Relaxed structures: Pm-3m BaZrO3(100) on I-42d CdSnP2(100)

4 cells of BaZrO3(100) on 1 of CdSnP2(100), with [011] along [010]; the film is strained by −0.4% and −2.5% in the plane and +0.9% along its normal. The learned potential PET-MAD placed the film on the substrate, for up to three pairs of terminations. DFT then relaxed up to 6 Å on each side of the interface, with the rest of the substrate held and the rest of the film rigid, and the same atoms of each slab alone.

The interface (20 Ba, 16 Cd, 60 O, 32 P, 16 Sn and 20 Zr atoms), relaxed in r2SCAN+rVV10:
164
Lattice="5.9115 0 0 0 11.5636 0 0 0 57.6" pbc="T T F"
P 3.879 8.161 6.689
P 2.323 9.686 6.767
Sn 3.438 0.091 8.148
Sn 0.063 8.886 8.157
Cd 3.311 6.327 8.367
Cd 5.4 2.183 8.562
P 1.642 1.321 9.556
P 4.406 4.334 9.585
P 1.308 7.211 9.614
P 4.55 10.14 9.823
Sn 2.901 2.884 11.083
Sn 5.895 5.75 11.12
Cd 2.915 8.645 11.095
Cd 0.101 0.061 11.192
P 1.478 4.336 12.548
P 4.387 1.445 12.595
P 4.48 7.227 12.595
P 1.478 10.118 12.641
Sn 2.956 0 14.072
Cd 0 2.891 14.072
Cd 2.956 5.782 14.072
Sn 0 8.673 14.072
P 4.434 10.118 15.504
P 1.524 1.445 15.55
P 4.434 4.336 15.597
P 1.431 7.227 15.55
Cd 0 0 17.028
Sn 2.956 2.891 17.028
Sn 0 5.782 17.028
Cd 2.956 8.673 17.028
P 4.387 1.445 18.506
P 1.478 4.336 18.46
P 4.48 7.227 18.506
P 1.478 10.118 18.552
Sn 2.956 0 19.984
Cd 0 2.891 19.984
Cd 2.956 5.782 19.984
Sn 0 8.673 19.984
P 4.434 10.118 21.415
P 1.524 1.445 21.462
P 4.434 4.336 21.508
P 1.431 7.227 21.462
Cd 0 0 22.94
Sn 2.956 2.891 22.94
Sn 0 5.782 22.94
Cd 2.956 8.673 22.94
P 4.387 1.445 24.418
P 1.478 4.336 24.371
P 4.48 7.227 24.418
P 1.478 10.118 24.464
Sn 2.984 11.527 25.846
Cd 0.005 2.934 25.924
Sn 0.046 8.65 25.894
Cd 2.936 5.716 25.972
P 4.424 10.099 27.319
P 1.692 1.478 27.35
P 4.502 4.339 27.505
P 1.223 7.112 27.455
Cd 3.341 8.045 28.406
Cd 0.007 0.176 28.553
Sn 3.241 2.691 28.925
Sn 5.355 6.194 29.121
P 1.505 4.028 30.32
P 4.236 0.693 30.366
O 4.659 1.314 31.862
Ba 1.651 6.883 31.91
Ba 4.548 9.503 31.948
Ba 1.487 1.01 31.975
O 1.712 3.883 32.005
Ba 4.533 4.103 31.998
O 1.43 9.591 32.04
O 4.317 6.896 32.133
O 3.227 11.023 33.905
O 0.275 5.555 34.013
Zr 1.55 9.718 34.035
Zr 4.5 1.065 34.14
O 2.829 2.291 34.075
O 5.79 2.697 34.08
Zr 4.511 6.837 34.12
O 0.238 11.383 34.072
Zr 1.565 3.942 34.16
O 3.216 5.181 34.198
O 2.865 8.137 34.234
O 5.803 8.457 34.205
O 4.474 1.042 36.196
O 1.527 3.922 36.225
Ba 1.543 6.878 36.241
Ba 4.487 9.7 36.232
O 1.56 9.802 36.244
Ba 1.538 1.018 36.254
Ba 4.507 3.97 36.274
O 4.522 6.8 36.273
Zr 4.499 1.056 38.353
O 0.065 2.502 38.353
O 3.021 2.502 38.353
Zr 1.543 3.947 38.353
O 0.065 5.393 38.353
O 3.021 5.393 38.353
Zr 4.499 6.838 38.353
O 0.065 8.283 38.353
O 3.021 8.283 38.353
Zr 1.543 9.729 38.353
O 0.065 11.174 38.353
O 3.021 11.174 38.353
Ba 1.543 1.056 40.47
O 4.499 1.056 40.47
O 1.543 3.947 40.47
Ba 4.499 3.947 40.47
Ba 1.543 6.838 40.47
O 4.499 6.838 40.47
O 1.543 9.729 40.47
Ba 4.499 9.729 40.47
Zr 4.499 1.056 42.587
O 0.065 2.502 42.587
O 3.021 2.502 42.587
Zr 1.543 3.947 42.587
O 0.065 5.393 42.587
O 3.021 5.393 42.587
Zr 4.499 6.838 42.587
O 0.065 8.283 42.587
O 3.021 8.283 42.587
Zr 1.543 9.729 42.587
O 0.065 11.174 42.587
O 3.021 11.174 42.587
Ba 1.543 1.056 44.704
O 4.499 1.056 44.704
O 1.543 3.947 44.704
Ba 4.499 3.947 44.704
Ba 1.543 6.838 44.704
O 4.499 6.838 44.704
O 1.543 9.729 44.704
Ba 4.499 9.729 44.704
Zr 4.497 1.056 46.798
O 0.068 2.498 46.807
O 3.022 2.501 46.804
Zr 1.541 3.946 46.798
O 0.066 5.392 46.804
O 3.024 5.389 46.807
Zr 4.497 6.837 46.798
O 0.068 8.28 46.807
O 3.022 8.283 46.804
Zr 1.541 9.728 46.798
O 0.066 11.174 46.804
O 3.024 11.171 46.807
O 4.502 1.054 48.93
O 1.546 3.945 48.93
O 4.502 6.836 48.93
O 1.546 9.726 48.93
Ba 1.543 1.057 48.994
Ba 4.499 3.948 48.994
Ba 1.543 6.839 48.994
Ba 4.499 9.73 48.994
Zr 4.498 1.055 50.933
Zr 1.542 3.946 50.933
Zr 4.498 6.837 50.933
Zr 1.542 9.727 50.933
O 0.069 2.497 50.971
O 3.023 2.499 50.965
O 0.067 5.39 50.965
O 3.025 5.388 50.971
O 0.069 8.278 50.971
O 3.023 8.281 50.965
O 0.067 11.172 50.965
O 3.025 11.169 50.971

The strained slab of Pm-3m BaZrO3(100) alone (20 Ba, 60 O and 20 Zr atoms), relaxed in r2SCAN+rVV10:
100
Lattice="5.9115 0 0 0 11.5636 0 0 0 32" pbc="T T F"
O 3.996 1.525 6.529
O 1.043 4.43 6.529
O 4.002 7.307 6.53
O 1.06 10.21 6.529
Ba 1.054 1.531 6.605
Ba 4.008 4.427 6.604
Ba 1.05 7.313 6.603
Ba 3.995 10.21 6.603
O 2.3 0.315 8.614
Zr 4.004 1.533 8.585
O 5.709 2.748 8.605
O 2.752 3.207 8.605
Zr 1.048 4.424 8.585
O 5.254 5.64 8.612
O 2.299 6.098 8.61
Zr 4.004 7.315 8.585
O 5.71 8.53 8.604
O 2.753 8.988 8.609
Zr 1.048 10.205 8.585
O 5.255 11.421 8.607
O 4.005 1.534 10.74
O 1.048 4.422 10.741
O 4.004 7.316 10.741
O 1.047 10.204 10.741
Ba 1.047 1.533 10.783
Ba 4.003 4.425 10.783
Ba 1.048 7.315 10.783
Ba 4.002 10.206 10.783
O 2.525 0.088 12.858
O 5.481 0.088 12.858
Zr 4.003 1.533 12.858
O 2.525 2.979 12.858
O 5.481 2.979 12.858
Zr 1.047 4.424 12.858
O 2.525 5.869 12.858
O 5.481 5.869 12.858
Zr 4.003 7.315 12.858
O 2.525 8.76 12.858
O 5.481 8.76 12.858
Zr 1.047 10.206 12.858
Ba 1.047 1.533 14.976
O 4.003 1.533 14.976
O 1.047 4.424 14.976
Ba 4.003 4.424 14.976
Ba 1.047 7.315 14.976
O 4.003 7.315 14.976
O 1.047 10.206 14.976
Ba 4.003 10.206 14.976
O 2.525 0.088 17.093
O 5.481 0.088 17.093
Zr 4.003 1.533 17.093
O 2.525 2.979 17.093
O 5.481 2.979 17.093
Zr 1.047 4.424 17.093
O 2.525 5.869 17.093
O 5.481 5.869 17.093
Zr 4.003 7.315 17.093
O 2.525 8.76 17.093
O 5.481 8.76 17.093
Zr 1.047 10.206 17.093
Ba 1.047 1.533 19.21
O 4.003 1.533 19.21
O 1.047 4.424 19.21
Ba 4.003 4.424 19.21
Ba 1.047 7.315 19.21
O 4.003 7.315 19.21
O 1.047 10.206 19.21
Ba 4.003 10.206 19.21
O 2.528 0.084 21.312
O 5.481 0.087 21.309
Zr 4.001 1.532 21.303
O 2.526 2.978 21.309
O 5.484 2.975 21.312
Zr 1.045 4.423 21.303
O 2.528 5.866 21.312
O 5.481 5.869 21.309
Zr 4.001 7.314 21.303
O 2.526 8.76 21.309
O 5.484 8.757 21.312
Zr 1.045 10.205 21.303
O 4.006 1.531 23.436
O 1.05 4.422 23.436
O 4.006 7.313 23.436
O 1.05 10.203 23.436
Ba 1.047 1.534 23.5
Ba 4.003 4.425 23.5
Ba 1.047 7.316 23.5
Ba 4.003 10.207 23.5
Zr 4.002 1.532 25.438
Zr 1.046 4.423 25.438
Zr 4.002 7.314 25.438
Zr 1.046 10.204 25.438
O 2.529 0.083 25.476
O 5.482 0.086 25.471
O 2.527 2.976 25.471
O 5.484 2.974 25.476
O 2.529 5.865 25.476
O 5.482 5.867 25.471
O 2.527 8.758 25.471
O 5.484 8.755 25.476

The interface (20 Ba, 16 Cd, 60 O, 32 P, 16 Sn and 20 Zr atoms), relaxed in r2SCAN+rVV10:
164
Lattice="5.9115 0 0 0 11.5636 0 0 0 57.6" pbc="T T F"
P 3.879 8.161 6.581
P 2.323 9.686 6.659
Sn 3.438 0.091 8.041
Sn 0.063 8.886 8.049
Cd 3.311 6.327 8.26
Cd 5.4 2.183 8.454
P 1.642 1.321 9.448
P 4.406 4.334 9.477
P 1.308 7.211 9.507
P 4.55 10.14 9.715
Sn 2.901 2.884 10.976
Sn 5.895 5.75 11.013
Cd 2.915 8.645 10.988
Cd 0.101 0.061 11.085
P 1.478 4.336 12.441
P 4.387 1.445 12.487
P 4.48 7.227 12.487
P 1.478 10.118 12.534
Sn 2.956 0 13.965
Cd 0 2.891 13.965
Cd 2.956 5.782 13.965
Sn 0 8.673 13.965
P 1.524 1.445 15.443
P 1.431 7.227 15.443
P 4.434 10.118 15.396
P 4.434 4.336 15.489
Cd 0 0 16.921
Sn 2.956 2.891 16.921
Sn 0 5.782 16.921
Cd 2.956 8.673 16.921
P 4.387 1.445 18.399
P 1.478 4.336 18.352
P 4.48 7.227 18.399
P 1.478 10.118 18.445
Sn 2.956 0 19.877
Cd 0 2.891 19.877
Cd 2.956 5.782 19.877
Sn 0 8.673 19.877
P 4.434 10.118 21.308
P 1.524 1.445 21.354
P 4.434 4.336 21.401
P 1.431 7.227 21.354
Cd 0 0 22.832
Sn 2.956 2.891 22.832
Sn 0 5.782 22.832
Cd 2.956 8.673 22.832
P 4.387 1.445 24.31
P 1.478 4.336 24.264
P 4.48 7.227 24.31
P 1.478 10.118 24.357
Cd 0.021 2.871 25.785
Cd 2.916 5.784 25.759
Sn 0.041 8.691 25.792
Sn 2.969 11.522 25.812
P 4.405 4.33 27.2
P 1.579 1.461 27.28
P 1.386 7.199 27.274
P 4.485 10.106 27.323
Cd 3.45 8.035 28.489
Cd 5.678 0.454 28.66
Sn 2.807 3.158 28.729
Sn 5.53 6.044 28.703
P 1.17 4.55 29.985
P 3.809 1.267 30.165
O 4.127 1.602 31.751
O 3.9 7.371 31.981
O 0.975 10.21 32.004
Zr 2.4 11.558 32.035
O 1.101 1.606 32.085
Zr 5.69 3.192 32.066
O 4.048 4.447 32.067
Zr 2.512 5.862 32.084
O 0.987 7.292 32.111
Zr 5.409 8.708 32.102
O 3.987 10.245 32.092
O 1.093 4.474 32.817
Ba 5.444 0.118 34.039
O 2.582 0.159 34.072
O 5.332 2.834 34.108
Ba 2.618 2.957 34.146
Ba 2.495 8.753 34.081
O 5.423 8.753 34.097
Ba 5.44 5.931 34.19
O 2.702 6.038 34.158
Zr 2.528 0.107 36.239
O 1.097 1.587 36.246
Zr 5.49 2.984 36.221
O 1.027 4.468 36.18
Zr 2.532 5.894 36.232
O 1.069 7.371 36.233
O 3.962 10.189 36.224
O 1.006 10.268 36.185
O 4.046 1.497 36.304
O 3.988 4.415 36.261
O 4.032 7.327 36.34
Zr 5.471 8.788 36.266
O 2.529 0.108 38.345
Ba 5.485 0.108 38.345
Ba 2.529 2.999 38.345
O 5.485 2.999 38.345
O 2.529 5.89 38.345
Ba 5.485 5.89 38.345
Ba 2.529 8.78 38.345
O 5.485 8.78 38.345
Zr 2.529 0.108 40.462
O 1.051 1.553 40.462
O 4.007 1.553 40.462
Zr 5.485 2.999 40.462
O 1.051 4.444 40.462
O 4.007 4.444 40.462
Zr 2.529 5.89 40.462
O 1.051 7.335 40.462
O 4.007 7.335 40.462
Zr 5.485 8.78 40.462
O 1.051 10.226 40.462
O 4.007 10.226 40.462
O 2.529 0.108 42.579
Ba 5.485 0.108 42.579
Ba 2.529 2.999 42.579
O 5.485 2.999 42.579
O 2.529 5.89 42.579
Ba 5.485 5.89 42.579
Ba 2.529 8.78 42.579
O 5.485 8.78 42.579
Zr 2.529 0.108 44.696
O 1.051 1.553 44.696
O 4.007 1.553 44.696
Zr 5.485 2.999 44.696
O 1.051 4.444 44.696
O 4.007 4.444 44.696
Zr 2.529 5.89 44.696
O 1.051 7.335 44.696
O 4.007 7.335 44.696
Zr 5.485 8.78 44.696
O 1.051 10.226 44.696
O 4.007 10.226 44.696
O 2.531 0.107 46.8
Ba 5.487 0.109 46.782
Ba 2.531 3 46.782
O 5.486 2.998 46.8
O 2.531 5.889 46.8
Ba 5.487 5.891 46.782
Ba 2.531 8.781 46.782
O 5.486 8.78 46.8
O 1.046 1.548 48.938
O 4.006 1.551 48.941
O 1.05 4.442 48.941
O 4.001 4.439 48.938
O 1.046 7.33 48.938
O 4.006 7.333 48.941
O 1.05 10.224 48.941
O 4.001 10.22 48.938
Zr 2.53 0.107 48.963
Zr 5.486 2.998 48.963
Zr 2.53 5.889 48.963
Zr 5.486 8.78 48.963
Ba 5.493 0.112 50.896
Ba 2.537 3.003 50.896
Ba 5.493 5.894 50.896
Ba 2.537 8.784 50.896
O 2.525 0.101 51.021
O 5.48 2.992 51.021
O 2.525 5.883 51.021
O 5.48 8.774 51.021

The strained slab of Pm-3m BaZrO3(100) alone (20 Ba, 60 O and 20 Zr atoms), relaxed in r2SCAN+rVV10:
100
Lattice="5.9115 0 0 0 11.5636 0 0 0 32" pbc="T T F"
O 1.073 1.585 6.536
O 4.029 1.553 6.529
O 3.996 4.443 6.538
O 1.041 4.475 6.527
O 4.028 7.335 6.53
O 1.073 7.368 6.534
O 3.996 10.225 6.536
O 1.041 10.257 6.53
Zr 2.534 0.124 6.57
Zr 5.49 3.015 6.57
Zr 2.534 5.906 6.57
Zr 5.49 8.797 6.57
Ba 5.49 0.125 8.491
Ba 2.534 3.016 8.492
Ba 5.489 5.907 8.493
Ba 2.534 8.797 8.492
O 2.535 0.124 8.569
O 5.491 3.015 8.569
O 2.532 5.906 8.57
O 5.49 8.796 8.569
Zr 2.534 0.125 10.706
O 0.931 1.443 10.697
O 3.887 1.695 10.696
Zr 5.49 3.015 10.706
O 1.181 4.334 10.697
O 4.136 4.586 10.696
Zr 2.534 5.906 10.706
O 0.931 7.225 10.698
O 3.888 7.476 10.696
Zr 5.489 8.797 10.706
O 1.181 10.116 10.696
O 4.136 10.368 10.697
O 2.533 0.125 12.802
Ba 5.489 0.125 12.802
Ba 2.533 3.016 12.802
O 5.489 3.016 12.802
O 2.533 5.907 12.802
Ba 5.489 5.907 12.802
Ba 2.533 8.797 12.802
O 5.489 8.797 12.802
Zr 2.533 0.125 14.919
O 1.056 1.57 14.919
O 4.011 1.57 14.919
Zr 5.489 3.016 14.919
O 1.056 4.461 14.919
O 4.011 4.461 14.919
Zr 2.533 5.907 14.919
O 1.056 7.352 14.919
O 4.011 7.352 14.919
Zr 5.489 8.797 14.919
O 1.056 10.243 14.919
O 4.011 10.243 14.919
O 2.533 0.125 17.036
Ba 5.489 0.125 17.036
Ba 2.533 3.016 17.036
O 5.489 3.016 17.036
O 2.533 5.907 17.036
Ba 5.489 5.907 17.036
Ba 2.533 8.797 17.036
O 5.489 8.797 17.036
Zr 2.533 0.125 19.154
O 1.056 1.57 19.154
O 4.011 1.57 19.154
Zr 5.489 3.016 19.154
O 1.056 4.461 19.154
O 4.011 4.461 19.154
Zr 2.533 5.907 19.154
O 1.056 7.352 19.154
O 4.011 7.352 19.154
Zr 5.489 8.797 19.154
O 1.056 10.243 19.154
O 4.011 10.243 19.154
Ba 5.491 0.126 21.239
Ba 2.535 3.017 21.239
Ba 5.491 5.907 21.239
Ba 2.535 8.798 21.239
O 2.535 0.124 21.257
O 5.49 3.015 21.257
O 2.535 5.906 21.257
O 5.49 8.796 21.257
Zr 2.534 0.124 23.42
O 1.05 1.565 23.396
O 4.01 1.568 23.398
Zr 5.49 3.015 23.42
O 1.055 4.459 23.398
O 4.005 4.455 23.396
Zr 2.534 5.906 23.42
O 1.05 7.346 23.396
O 4.01 7.35 23.398
Zr 5.49 8.797 23.42
O 1.055 10.241 23.398
O 4.005 10.237 23.396
Ba 5.497 0.129 25.353
Ba 2.541 3.02 25.353
Ba 5.497 5.91 25.353
Ba 2.541 8.801 25.353
O 2.529 0.118 25.478
O 5.485 3.009 25.478
O 2.529 5.9 25.478
O 5.485 8.791 25.478
